Relaxed structures from a DFT study of gaseous CrBr4; name: chromium tetrabromide

They can include metastable forms and fragments. An ion may have rearranged or come apart. Learned potentials proposed many of the starting structures.

The neutral form of CrBr4 (4 Br and 1 Cr atoms, triplet), relaxed in ωB97X-D3(BJ):
5
pbc="F F F"
Cr -0.001 -0.001 -0.001
Br 0.537 -2.167 0.121
Br 0.089 0.675 -2.128
Br 1.445 1.187 1.22
Br -2.07 0.305 0.788

The cation of CrBr4 (4 Br and 1 Cr atoms, charge +1, doublet), relaxed in ωB97X-D3(BJ):
5
pbc="F F F"
Cr -0.001 0 0
Br 0.503 -2.105 0.108
Br 0.098 0.675 -2.057
Br 1.407 1.153 1.177
Br -2.006 0.277 0.773

The anion of CrBr4 (4 Br and 1 Cr atoms, charge -1, quartet), relaxed in ωB97X-D3(BJ):
5
pbc="F F F"
Cr -0.135 0.07 -0.095
Br 0.45 -2.186 0.071
Br 0.426 0.639 -2.334
Br 1.409 1.248 1.204
Br -2.15 0.229 1.155
